Relaxed structures: P42/m La2Pd2O5(100) on P-3m1 La2O3(0001)

2 cells of La2Pd2O5(100) on 6 of La2O3(0001), with [010] along [1-100]; the film is strained by +4.9% and +1.8% in the plane and −3.0% along its normal. The learned potential PET-MAD placed the film on the substrate, for up to three pairs of terminations. DFT then relaxed up to 6 Å on each side of the interface, with the rest of the substrate held and the rest of the film rigid, and the same atoms of each slab alone.

The interface (68 La, 134 O and 32 Pd atoms), relaxed in r2SCAN+rVV10:
234
Lattice="0 6.7967 0 -11.7723 0 0 0 0 57.6" pbc="T T F"
O -7.849 2.262 7.109
O -3.925 2.262 7.109
O -0.001 2.262 7.109
O -9.812 5.66 7.109
O -5.888 5.66 7.109
O -1.963 5.66 7.109
La -9.813 1.127 7.737
La -5.889 1.127 7.737
La -1.965 1.127 7.737
La -7.851 4.525 7.737
La -3.927 4.525 7.737
La -0.003 4.525 7.737
O -11.77 0.007 9.272
O -7.846 0.007 9.272
O -3.922 0.007 9.272
O -9.808 3.405 9.272
O -5.883 3.405 9.272
O -1.959 3.405 9.272
La -7.851 2.263 10.766
La -3.927 2.263 10.766
La -0.003 2.263 10.766
La -9.813 5.662 10.766
La -5.889 5.662 10.766
La -1.965 5.662 10.766
O -9.808 1.134 11.44
O -5.884 1.134 11.44
O -1.96 1.134 11.44
O -11.77 4.532 11.44
O -7.846 4.532 11.44
O -3.922 4.532 11.44
O -7.848 2.266 13.206
O -3.924 2.266 13.206
O 0 2.266 13.206
O -9.81 5.664 13.206
O -5.886 5.664 13.206
O -1.962 5.664 13.206
La -9.81 1.133 13.864
La -5.886 1.133 13.864
La -1.962 1.133 13.864
La -7.848 4.531 13.864
La -3.924 4.531 13.864
La 0 4.531 13.864
O -7.848 0 15.354
O -3.924 0 15.354
O 0 0 15.354
O -9.81 3.398 15.354
O -5.886 3.398 15.354
O -1.962 3.398 15.354
La -7.848 2.266 16.845
La -3.924 2.266 16.845
La 0 2.266 16.845
La -9.81 5.664 16.845
La -5.886 5.664 16.845
La -1.962 5.664 16.845
O -9.81 1.133 17.503
O -5.886 1.133 17.503
O -1.962 1.133 17.503
O -7.848 4.531 17.503
O -3.924 4.531 17.503
O 0 4.531 17.503
O -3.895 2.225 19.26
O -6.011 5.794 19.28
O -1.841 5.762 19.264
O -11.746 2.223 19.449
O -7.903 2.217 19.419
O -9.822 5.512 19.352
La -3.924 4.622 19.843
La -7.768 4.495 19.886
La -5.829 1.254 19.997
La -0.095 4.511 19.958
La -1.999 1.18 20.064
La -9.84 0.968 20.179
O -5.617 3.683 21.213
O -3.891 6.586 21.29
O -2.357 3.713 21.388
O -11.511 6.353 21.702
O -8.168 6.405 21.684
O -9.803 2.436 22.277
O -5.842 1.288 22.628
La -5.926 5.709 22.576
O -1.957 1.26 22.726
La -2.048 5.646 22.808
La -3.911 2.537 22.89
La -9.708 4.982 22.941
La -7.857 1.72 23.489
O -7.496 3.984 23.586
O -0.117 3.996 23.61
La -11.707 1.579 23.736
O -4.213 4.719 23.888
O -10.197 6.434 24.68
O -7.086 6.462 24.891
O -1.468 6.431 24.975
La -6.094 4.413 25.586
La -0.086 4.737 25.747
O -10.344 2.346 26.027
O -4.442 2.316 25.99
O -7.452 2.327 26.069
O -1.462 2.426 26.07
La -8.762 0.206 26.473
La -2.89 0.446 26.521
Pd -8.914 3.575 26.826
Pd -3.013 3.621 26.793
Pd -5.924 1.662 27.333
Pd -0.007 1.71 27.353
O -4.441 4.951 27.427
O -7.519 4.923 27.513
O -10.258 4.939 27.557
O -1.664 4.962 27.579
O -10.283 0.939 28.603
O -7.436 0.949 28.609
O -4.409 0.954 28.599
O -1.576 0.972 28.575
Pd -5.948 4.189 28.675
Pd -0.07 4.189 28.73
Pd -8.875 2.255 29.273
Pd -3.003 2.28 29.271
La -8.895 5.481 29.613
La -3.036 5.493 29.586
O -10.413 3.492 30.004
O -7.353 3.508 29.992
O -4.528 3.518 29.98
O -1.488 3.509 30.012
La -5.953 1.257 30.589
La -0.067 1.257 30.589
O -10.373 6.284 31.277
O -7.421 6.285 31.277
O -4.487 6.284 31.277
O -1.535 6.285 31.277
La -5.956 4.516 31.964
La -0.069 4.516 31.964
O -10.411 2.254 32.588
O -7.386 2.255 32.59
O -4.525 2.254 32.588
O -1.5 2.255 32.59
La -8.898 0.269 32.97
La -3.012 0.269 32.97
Pd -8.899 3.531 33.273
Pd -3.013 3.531 33.273
Pd -5.955 1.606 33.909
Pd -0.069 1.606 33.909
O -10.311 4.891 33.903
O -7.487 4.887 33.907
O -4.425 4.891 33.903
O -1.601 4.887 33.907
O -10.307 0.88 35.126
O -7.485 0.883 35.132
O -4.421 0.88 35.126
O -1.599 0.883 35.132
Pd -5.955 4.163 35.125
Pd -0.069 4.163 35.125
Pd -8.897 2.241 35.761
Pd -3.011 2.241 35.761
La -8.898 5.504 36.064
La -3.011 5.504 36.064
O -10.409 3.517 36.443
O -7.385 3.517 36.447
O -4.523 3.517 36.443
O -1.499 3.517 36.447
La -5.953 1.257 37.069
La -0.067 1.257 37.069
O -10.373 6.284 37.757
O -7.421 6.285 37.757
O -4.487 6.284 37.757
O -1.535 6.285 37.757
La -5.956 4.516 38.444
La -0.069 4.516 38.444
O -10.411 2.254 39.067
O -7.386 2.255 39.07
O -4.525 2.254 39.067
O -1.5 2.255 39.07
La -8.898 0.269 39.45
La -3.012 0.269 39.45
Pd -8.899 3.531 39.752
Pd -3.013 3.531 39.752
Pd -5.955 1.606 40.389
Pd -0.069 1.606 40.389
O -10.311 4.891 40.382
O -7.487 4.887 40.387
O -4.425 4.891 40.382
O -1.601 4.887 40.387
O -10.307 0.88 41.606
O -7.485 0.883 41.612
O -4.421 0.88 41.606
O -1.599 0.883 41.612
Pd -5.955 4.163 41.605
Pd -0.069 4.163 41.605
Pd -8.897 2.241 42.24
Pd -3.011 2.241 42.24
La -8.898 5.504 42.543
La -3.011 5.504 42.543
O -10.409 3.517 42.922
O -7.385 3.517 42.927
O -4.523 3.517 42.922
O -1.499 3.517 42.927
La -5.953 1.257 43.549
La -0.067 1.257 43.549
O -10.373 6.284 44.236
O -7.421 6.285 44.236
O -4.487 6.284 44.236
O -1.535 6.285 44.236
La -5.956 4.516 44.923
La -0.069 4.516 44.923
O -10.435 2.256 45.508
O -7.409 2.262 45.539
O -4.549 2.256 45.508
O -1.523 2.262 45.539
La -8.881 0.246 45.93
La -2.995 0.246 45.93
Pd -8.937 3.525 46.219
Pd -3.051 3.525 46.219
Pd -5.959 1.563 46.808
Pd -0.073 1.563 46.808
O -10.369 4.842 46.918
O -4.483 4.842 46.918
O -7.545 4.856 46.881
O -1.659 4.856 46.881
O -10.291 0.822 47.964
O -4.404 0.822 47.964
O -7.429 0.823 48.108
O -1.543 0.823 48.108
Pd -6.061 4.102 48.1
Pd -0.174 4.102 48.1
Pd -8.875 2.168 48.636
Pd -2.989 2.168 48.636
La -9.205 5.4 49.11
La -3.319 5.4 49.11
O -10.44 3.351 49.329
O -4.554 3.351 49.329
O -7.495 3.449 49.376
O -1.609 3.449 49.376
La -11.664 1.353 49.858
La -5.778 1.353 49.858
O -10.442 6.508 50.536
O -4.556 6.508 50.536

The strained slab of P42/m La2Pd2O5(100) alone (32 La, 80 O and 32 Pd atoms), relaxed in r2SCAN+rVV10:
144
Lattice="0 6.7967 0 -11.7723 0 0 0 0 40.32" pbc="T T F"
O -7.369 6.058 7.379
O -1.482 6.058 7.379
La -6.133 4.395 8.033
La -0.247 4.395 8.033
O -10.301 2.305 8.53
O -4.415 2.305 8.53
O -7.35 2.412 8.578
O -1.463 2.412 8.578
La -8.588 0.378 8.833
La -2.702 0.378 8.833
Pd -8.92 3.605 9.26
Pd -3.034 3.605 9.26
Pd -11.732 1.669 9.826
Pd -5.846 1.669 9.826
O -10.369 4.957 9.774
O -4.483 4.957 9.774
O -7.496 4.95 9.932
O -1.61 4.95 9.932
O -10.238 0.903 11.045
O -7.432 0.925 11.014
O -4.351 0.903 11.045
O -1.545 0.925 11.014
Pd -5.943 4.2 11.091
Pd -0.057 4.2 11.091
Pd -8.855 2.258 11.69
Pd -2.969 2.258 11.69
La -8.91 5.526 11.977
La -3.024 5.526 11.977
O -10.386 3.523 12.377
O -7.346 3.524 12.403
O -4.5 3.523 12.377
O -1.46 3.524 12.403
La -5.947 1.25 12.993
La -0.061 1.25 12.993
O -10.367 6.278 13.68
O -7.415 6.278 13.68
O -4.481 6.278 13.68
O -1.528 6.278 13.68
La -5.949 4.509 14.368
La -0.063 4.509 14.368
O -10.405 2.247 14.991
O -7.38 2.249 14.994
O -4.519 2.247 14.991
O -1.494 2.249 14.994
La -8.892 0.262 15.373
La -3.006 0.262 15.373
Pd -8.893 3.525 15.676
Pd -3.007 3.525 15.676
Pd -5.948 1.599 16.312
Pd -0.062 1.599 16.312
O -10.304 4.885 16.306
O -7.481 4.88 16.31
O -4.418 4.885 16.306
O -1.595 4.88 16.31
O -10.301 0.874 17.53
O -7.479 0.877 17.536
O -4.415 0.874 17.53
O -1.592 0.877 17.536
Pd -5.949 4.157 17.529
Pd -0.062 4.157 17.529
Pd -8.891 2.234 18.164
Pd -3.005 2.234 18.164
La -8.891 5.497 18.467
La -3.005 5.497 18.467
O -10.402 3.511 18.846
O -4.516 3.511 18.846
O -7.379 3.511 18.851
O -1.493 3.511 18.851
La -5.947 1.25 19.473
La -0.061 1.25 19.473
O -10.367 6.278 20.16
O -7.415 6.278 20.16
O -4.481 6.278 20.16
O -1.528 6.278 20.16
La -5.949 4.509 20.847
La -0.063 4.509 20.847
O -10.405 2.247 21.471
O -7.38 2.249 21.474
O -4.519 2.247 21.471
O -1.494 2.249 21.474
La -8.892 0.262 21.853
La -3.006 0.262 21.853
Pd -8.893 3.525 22.156
Pd -3.007 3.525 22.156
Pd -5.948 1.599 22.792
Pd -0.062 1.599 22.792
O -10.304 4.885 22.786
O -7.481 4.88 22.79
O -4.418 4.885 22.786
O -1.595 4.88 22.79
O -10.301 0.874 24.009
O -7.479 0.877 24.015
O -4.415 0.874 24.009
O -1.592 0.877 24.015
Pd -5.949 4.157 24.008
Pd -0.062 4.157 24.008
Pd -8.891 2.234 24.644
Pd -3.005 2.234 24.644
La -8.891 5.497 24.947
La -3.005 5.497 24.947
O -10.402 3.511 25.326
O -7.379 3.511 25.33
O -4.516 3.511 25.326
O -1.493 3.511 25.33
La -5.947 1.25 25.952
La -0.061 1.25 25.952
O -10.367 6.278 26.64
O -7.415 6.278 26.64
O -4.481 6.278 26.64
O -1.528 6.278 26.64
La -5.949 4.509 27.327
La -0.063 4.509 27.327
O -10.428 2.25 27.911
O -4.542 2.25 27.911
O -7.403 2.255 27.942
O -1.517 2.255 27.942
La -8.874 0.24 28.333
La -2.988 0.24 28.333
Pd -8.931 3.518 28.622
Pd -3.045 3.518 28.622
Pd -5.953 1.557 29.212
Pd -0.067 1.557 29.212
O -10.363 4.836 29.322
O -7.539 4.849 29.285
O -4.476 4.836 29.322
O -1.653 4.849 29.285
O -10.284 0.815 30.367
O -4.398 0.815 30.367
O -7.422 0.817 30.511
O -1.536 0.817 30.511
Pd -6.054 4.096 30.504
Pd -0.168 4.096 30.504
Pd -8.868 2.161 31.04
Pd -2.982 2.161 31.04
La -9.198 5.394 31.514
La -3.312 5.394 31.514
O -10.434 3.344 31.732
O -4.548 3.344 31.732
O -7.488 3.443 31.779
O -1.602 3.443 31.779
La -11.657 1.347 32.262
La -5.771 1.347 32.262
O -10.436 6.501 32.939
O -4.549 6.501 32.939
